Relaxed structures from a DFT study of Ga on Ti's site in TiO2 (P42/mnm)

They can include metastable forms, forms that only their symmetry keeps from distorting, and reference structures, such as a clean host or a free molecule. Many lattices were held, and may come from another functional. Learned potentials proposed many of the starting structures, and made any amorphous part.

A supercell with the defect (1 Ga, 96 O and 47 Ti atoms, net moment 1 μB), relaxed in HSE06:
144
Lattice="0 9.1924 8.8595 9.1924 0 -8.8595 0 9.1924 -8.8595" pbc="T T T"
O 7.822 7.796 -14.791
Ti 9.079 9.288 -14.666
O 5.498 8.302 -13.292
O 8.279 10.105 -13.258
O 7.794 7.79 -11.808
Ti 4.58 9.137 -11.817
O 5.997 10.607 -11.808
O 7.779 12.39 -11.808
Ti 9.174 9.171 -11.727
O 8.3 5.488 -10.337
Ti 6.913 6.924 -10.32
O 5.49 8.291 -10.337
O 3.703 10.08 -10.337
O 8.299 10.085 -10.328
Ti 6.848 11.485 -10.345
O 5.489 12.897 -10.327
O 8.306 14.683 -10.336
O 7.789 3.186 -8.865
Ti 9.185 4.637 -8.864
O 6.009 5.993 -8.86
O 7.789 7.786 -8.862
Ti 4.581 9.21 -8.854
O 1.412 10.592 -8.851
O 5.999 10.592 -8.858
O 7.791 12.385 -8.856
Ti 4.671 13.784 -8.86
Ti 9.147 13.765 -8.855
O 7.798 16.975 -8.853
O 3.184 7.789 -8.849
O 8.29 0.909 -7.36
Ti 6.951 2.272 -7.397
O 5.501 3.693 -7.378
O 3.729 5.464 -7.383
O 8.3 5.487 -7.386
Ti 2.425 6.761 -7.407
Ti 6.863 6.886 -7.38
O 0.917 8.274 -7.382
O 5.489 8.288 -7.385
O 3.71 10.083 -7.384
O 8.299 10.086 -7.386
Ti 2.245 11.485 -7.406
Ti 6.918 11.471 -7.366
O 5.49 12.894 -7.385
O 8.301 14.674 -7.385
Ti 6.885 16.119 -7.375
O 5.996 1.406 -5.899
O 3.203 3.189 -5.91
O 7.786 3.198 -5.897
Ti 4.618 4.55 -5.905
O 1.402 6.006 -5.92
O 6.002 5.99 -5.908
O 3.184 7.789 -5.919
O 7.791 7.786 -5.913
Ti 9.158 9.135 -5.89
Ti 4.606 9.208 -5.909
O 1.397 10.562 -5.926
O 6.001 10.593 -5.917
O 3.188 12.385 -5.904
O 7.79 12.382 -5.916
Ti 4.547 13.736 -5.91
O 6.008 15.205 -5.905
Ti 2.246 6.978 -4.457
O 5.49 12.895 -4.45
O 3.704 0.892 -4.428
Ti 6.863 2.372 -4.397
O 0.899 3.705 -4.433
O 5.487 3.706 -4.424
O 3.705 5.486 -4.437
O 8.3 5.489 -4.429
Ti 6.884 6.85 -4.4
O 0.882 8.311 -4.426
O 5.487 8.293 -4.433
O 3.698 10.082 -4.44
O 8.304 10.079 -4.44
Ti 2.311 11.448 -4.409
Ti 6.841 11.568 -4.418
O 0.89 12.886 -4.434
O 3.697 14.686 -4.437
O 8.302 14.684 -4.438
Ti 6.876 16.021 -4.43
O 3.195 3.196 -2.95
Ti 4.519 4.656 -2.966
O 1.401 6.005 -2.956
O 6 5.999 -2.955
O 3.186 7.79 -2.959
O 7.787 7.785 -2.958
Ti 9.179 9.245 -2.995
O 1.406 10.593 -2.955
O 5.991 10.601 -2.969
O 3.189 12.377 -2.968
O 7.783 12.393 -2.97
Ti 0.05 13.79 -2.955
O 1.404 15.186 -2.956
O 6.003 15.193 -2.969
O 3.196 16.979 -2.958
Ti 0.033 4.577 -2.95
Ti 4.631 9.166 -2.947
Ti 4.531 13.856 -2.917
Ti 2.329 2.31 -1.455
O 0.892 3.7 -1.483
O 3.699 5.498 -1.476
Ti 2.303 6.877 -1.492
Ti 6.952 6.92 -1.463
O 0.897 8.298 -1.47
O 5.495 8.302 -1.481
O 3.704 10.084 -1.477
O 8.276 10.11 -1.525
Ti 6.933 11.442 -1.479
Ti 2.306 11.495 -1.469
O 0.899 12.892 -1.477
O 5.492 12.894 -1.497
O 3.719 14.666 -1.474
Ti 2.179 16.175 -1.463
O 0.895 17.488 -1.501
O 3.188 3.188 -0.004
O 1.405 5.998 -0.007
O 6.005 6.001 -0.003
O 3.195 7.787 -0.004
Ti 0.026 9.199 0.045
Ti 4.573 9.208 0
Ga 9.148 9.243 -0.035
O 1.406 10.595 -0.002
O 6.007 10.596 -0.004
O 3.203 12.377 -0.005
Ti 4.664 13.712 -0.045
O 1.404 15.201 0.012
O 0.891 3.699 1.479
O 3.705 5.49 1.475
Ti 2.347 6.879 1.476
O 0.895 8.3 1.473
O 5.494 8.302 1.477
O 3.706 10.085 1.473
Ti 2.284 11.496 1.497
O 0.903 12.894 1.475
Ti 0 4.592 2.956
O 1.405 6 2.951
O 3.188 7.782 2.951
Ti 4.648 9.24 2.958
O 1.413 10.601 2.951
Ti 0.007 13.805 2.95
Ti 2.308 6.901 4.401
O 0.893 8.297 4.425
Ti 2.293 11.458 4.433
O 1.405 10.595 5.898
